Relaxed point defects in Sr9Bi2Te6 (P21/c)

Each is one defect in a periodic cell, named by the atoms that it adds and removes. Nearby atoms may have rearranged, and its site needn't be the most stable one. Unless it was free, the lattice is the bulk crystal's, which may come from another functional.

One Te vacancy (Bi16Sr72Te47, charge +2), relaxed in r2SCAN+rVV10:
135
Lattice="5.5005 0 9.0398 10.9089 0 -9.0591 0 35.3511 0" pbc="T T T"
Sr 8.823 20.741 -7.211
Sr 8.817 32.341 -7.214
Bi 9.351 8.791 -7.059
Te 10.309 0.046 -6.81
Te 10.217 17.701 -6.797
Bi 11.163 26.606 -6.513
Sr 11.59 14.725 -6.382
Sr 11.486 3.112 -6.267
Sr 7.498 0.961 -5.157
Sr 7.492 16.704 -5.156
Te 8.808 13.655 -4.773
Te 8.829 3.971 -4.674
Sr 8.904 24.56 -4.739
Sr 8.874 28.483 -4.727
Te 10.236 31.406 -4.359
Sr 10.26 6.869 -4.346
Sr 10.196 10.809 -4.327
Te 10.286 21.695 -4.301
Sr 11.609 18.674 -3.916
Sr 11.664 34.339 -3.932
Sr 12.679 26.448 -3.589
Sr 4.48 26.459 -3.591
Te 13.046 2.021 -3.546
Te 4.774 15.672 -3.51
Te 12.98 15.666 -3.513
Te 4.783 2.037 -3.421
Sr 6.171 5.128 -3.105
Sr 14.4 5.094 -3.132
Sr 6.088 12.7 -3.074
Sr 14.294 12.693 -3.069
Te 6.131 23.696 -3.097
Te 14.34 23.693 -3.102
Bi 6.085 29.234 -3.098
Bi 14.286 29.22 -3.118
Sr 7.507 20.65 -2.691
Sr 7.459 32.256 -2.697
Bi 7.966 8.71 -2.556
Te 8.884 17.641 -2.273
Te 8.954 35.315 -2.317
Bi 9.787 26.54 -2
Sr 10.275 14.625 -1.859
Sr 10.299 2.977 -1.836
Bi 3.412 11.528 -1.464
Sr 3.388 30.241 -1.5
Sr 11.587 30.269 -1.505
Te 3.454 5.954 -1.383
Te 11.692 5.986 -1.446
Bi 11.636 11.492 -1.449
Sr 3.426 22.709 -1.398
Sr 11.628 22.71 -1.404
Te 12.975 19.693 -1.053
Sr 5.066 8.836 -1.02
Te 4.773 19.689 -1.045
Te 12.975 33.343 -1.047
Te 4.737 33.415 -0.998
Sr 13.299 8.799 -0.928
Sr 6.357 0.918 -0.744
Sr 14.345 0.969 -0.619
Sr 6.136 16.711 -0.625
Sr 14.338 16.718 -0.632
Te 7.453 3.976 -0.211
Te 15.756 3.954 -0.236
Te 7.49 13.681 -0.209
Te 15.695 13.703 -0.218
Sr 7.554 24.549 -0.189
Sr 15.777 24.517 -0.195
Sr 15.673 28.389 -0.239
Sr 7.524 28.478 -0.221
Sr 0.675 6.874 0.217
Sr 8.922 6.869 0.171
Sr 0.635 10.818 0.172
Sr 8.839 10.799 0.164
Te 0.703 21.63 0.194
Te 8.898 21.648 0.184
Te 0.658 31.25 0.221
Te 8.911 31.379 0.217
Sr 2.062 18.652 0.61
Sr 10.262 18.658 0.602
Sr 1.971 34.083 0.638
Sr 10.282 34.347 0.613
Sr 3.129 26.554 0.928
Sr 11.312 26.551 0.922
Te 11.671 2.025 1.025
Te 3.417 15.656 1.025
Te 11.623 15.655 1.022
Sr 4.745 12.674 1.37
Sr 12.965 12.67 1.372
Bi 4.765 23.834 1.429
Bi 12.974 23.846 1.419
Te 4.741 29.373 1.417
Te 12.93 29.353 1.411
Sr 13.016 5.082 1.479
Sr 5.039 5.551 1.515
Sr 6.119 20.739 1.838
Sr 6.159 32.352 1.827
Bi 6.549 8.751 1.954
Te 7.488 0.071 2.244
Te 7.513 17.693 2.252
Bi 8.441 26.624 2.532
Sr 8.982 3.073 2.663
Sr 8.888 14.712 2.665
Bi 2.157 6.028 3.042
Sr 2.095 22.688 3.049
Sr 10.3 22.689 3.036
Bi 10.31 6.148 3.08
Te 10.258 11.63 3.068
Te 2.055 11.66 3.08
Sr 1.996 30.179 3.115
Sr 10.21 30.243 3.105
Te 3.413 19.681 3.489
Te 11.618 19.685 3.48
Te 3.445 33.379 3.461
Te 11.61 33.351 3.472
Sr 3.658 8.898 3.61
Sr 11.953 8.898 3.557
Sr 4.786 16.699 3.891
Sr 4.9 0.885 4.12
Te 6.132 3.956 4.217
Te 6.1 13.646 4.266
Sr 6.197 24.563 4.306
Sr 6.175 28.491 4.326
Sr 7.55 6.881 4.729
Sr 7.481 10.798 4.703
Te 7.581 21.697 4.746
Te 7.523 31.425 4.717
Sr 8.903 18.677 5.131
Sr 8.94 34.361 5.129
Sr 4.802 20.649 6.355
Sr 4.739 32.228 6.367
Bi 5.251 8.704 6.492
Te 6.177 17.647 6.771
Te 6.258 0.002 6.904
Sr 7.49 3.072 7.01
Bi 7.09 26.528 7.049
Sr 7.562 14.64 7.179

One Te vacancy (Bi16Sr72Te47, charge +1, atomic moments summing to 0.2 μB), relaxed in r2SCAN+rVV10:
135
Lattice="5.5005 0 9.0398 10.9089 0 -9.0591 0 35.3511 0" pbc="T T T"
Sr 8.808 20.754 -7.217
Sr 8.85 32.361 -7.222
Bi 9.306 8.846 -7.099
Te 10.253 0.023 -6.793
Te 10.214 17.709 -6.801
Bi 11.146 26.571 -6.523
Sr 11.677 3.027 -6.368
Sr 11.602 14.727 -6.385
Sr 7.5 0.928 -5.151
Sr 7.494 16.712 -5.159
Te 8.827 13.661 -4.766
Te 8.906 3.938 -4.697
Sr 8.886 24.567 -4.745
Sr 8.891 28.486 -4.722
Sr 10.192 6.869 -4.438
Sr 10.229 10.804 -4.328
Te 10.27 21.695 -4.309
Te 10.238 31.396 -4.345
Sr 11.604 18.687 -3.92
Sr 11.637 34.36 -3.924
Sr 4.463 26.455 -3.594
Sr 12.676 26.472 -3.603
Te 4.818 2.021 -3.492
Te 13.011 2.063 -3.469
Te 4.776 15.693 -3.509
Te 12.986 15.679 -3.518
Sr 6.185 5.05 -3.123
Sr 14.471 5.067 -3.147
Sr 6.099 12.726 -3.061
Sr 14.312 12.694 -3.074
Te 6.114 23.687 -3.101
Te 14.316 23.698 -3.111
Bi 6.093 29.19 -3.104
Bi 14.302 29.212 -3.11
Sr 7.494 20.66 -2.697
Sr 7.448 32.248 -2.696
Bi 8.04 8.682 -2.526
Te 8.881 17.652 -2.277
Te 8.87 35.293 -2.275
Bi 9.794 26.49 -1.999
Sr 10.24 2.861 -1.851
Sr 10.289 14.634 -1.859
Bi 3.452 11.512 -1.45
Sr 3.406 30.29 -1.493
Sr 11.616 30.298 -1.499
Te 3.472 6.012 -1.43
Bi 11.664 11.502 -1.449
Sr 3.397 22.74 -1.402
Sr 11.6 22.745 -1.414
Te 12.963 19.705 -1.058
Sr 13.234 8.717 -0.974
Sr 5.108 8.799 -0.952
Te 4.76 19.703 -1.049
Te 4.758 33.329 -1.043
Te 12.965 33.341 -1.048
Sr 6.149 0.95 -0.628
Sr 14.38 0.959 -0.639
Sr 6.134 16.727 -0.623
Sr 14.337 16.729 -0.637
Te 7.526 3.987 -0.244
Te 15.703 4.012 -0.244
Te 7.511 13.712 -0.207
Te 15.71 13.718 -0.22
Sr 7.541 24.548 -0.195
Sr 15.745 24.55 -0.203
Sr 7.527 28.464 -0.224
Sr 15.734 28.473 -0.232
Sr 0.697 6.877 0.224
Sr 0.648 10.821 0.162
Sr 8.871 10.821 0.178
Te 0.679 21.645 0.189
Te 8.884 21.644 0.179
Te 0.713 31.349 0.227
Te 8.914 31.34 0.214
Sr 8.796 6.883 0.266
Sr 2.056 18.667 0.609
Sr 10.26 18.666 0.599
Sr 2.063 34.345 0.616
Sr 10.266 34.331 0.613
Sr 3.116 26.566 0.929
Sr 11.322 26.564 0.922
Te 3.461 2.016 1.028
Te 11.68 2.033 0.997
Te 3.429 15.662 1.03
Te 11.633 15.662 1.021
Sr 4.784 12.652 1.383
Sr 12.991 12.656 1.376
Bi 4.749 23.836 1.426
Bi 12.954 23.834 1.417
Te 4.754 29.348 1.419
Te 12.96 29.346 1.412
Sr 4.795 5.023 1.479
Sr 13.06 5.003 1.51
Sr 6.103 20.755 1.833
Sr 6.143 32.363 1.826
Bi 6.599 8.859 1.988
Te 7.549 0.023 2.248
Te 7.51 17.708 2.25
Bi 8.44 26.573 2.525
Sr 8.978 3.028 2.666
Sr 8.898 14.727 2.667
Bi 10.37 6.14 3.03
Sr 2.067 22.722 3.038
Sr 10.274 22.717 3.027
Bi 2.109 6.132 3.146
Te 2.071 11.666 3.076
Te 10.286 11.663 3.085
Sr 2.037 30.279 3.118
Sr 10.233 30.259 3.105
Te 3.402 19.697 3.486
Te 11.607 19.693 3.476
Te 3.417 33.338 3.477
Te 11.616 33.319 3.464
Sr 3.715 8.902 3.6
Sr 11.95 8.906 3.59
Sr 4.807 0.955 3.905
Sr 4.786 16.714 3.891
Te 6.212 3.961 4.315
Te 6.119 13.671 4.278
Sr 6.181 24.569 4.304
Sr 6.18 28.49 4.326
Sr 7.561 6.866 4.694
Sr 7.5 10.808 4.723
Te 7.565 21.699 4.74
Te 7.533 31.394 4.699
Sr 8.896 18.692 5.13
Sr 8.922 34.36 5.123
Sr 4.787 20.666 6.353
Sr 4.759 32.276 6.357
Bi 5.246 8.723 6.512
Te 6.175 17.659 6.772
Te 6.184 35.332 6.775
Bi 7.083 26.496 7.05
Sr 7.59 2.954 7.197
Sr 7.58 14.638 7.189
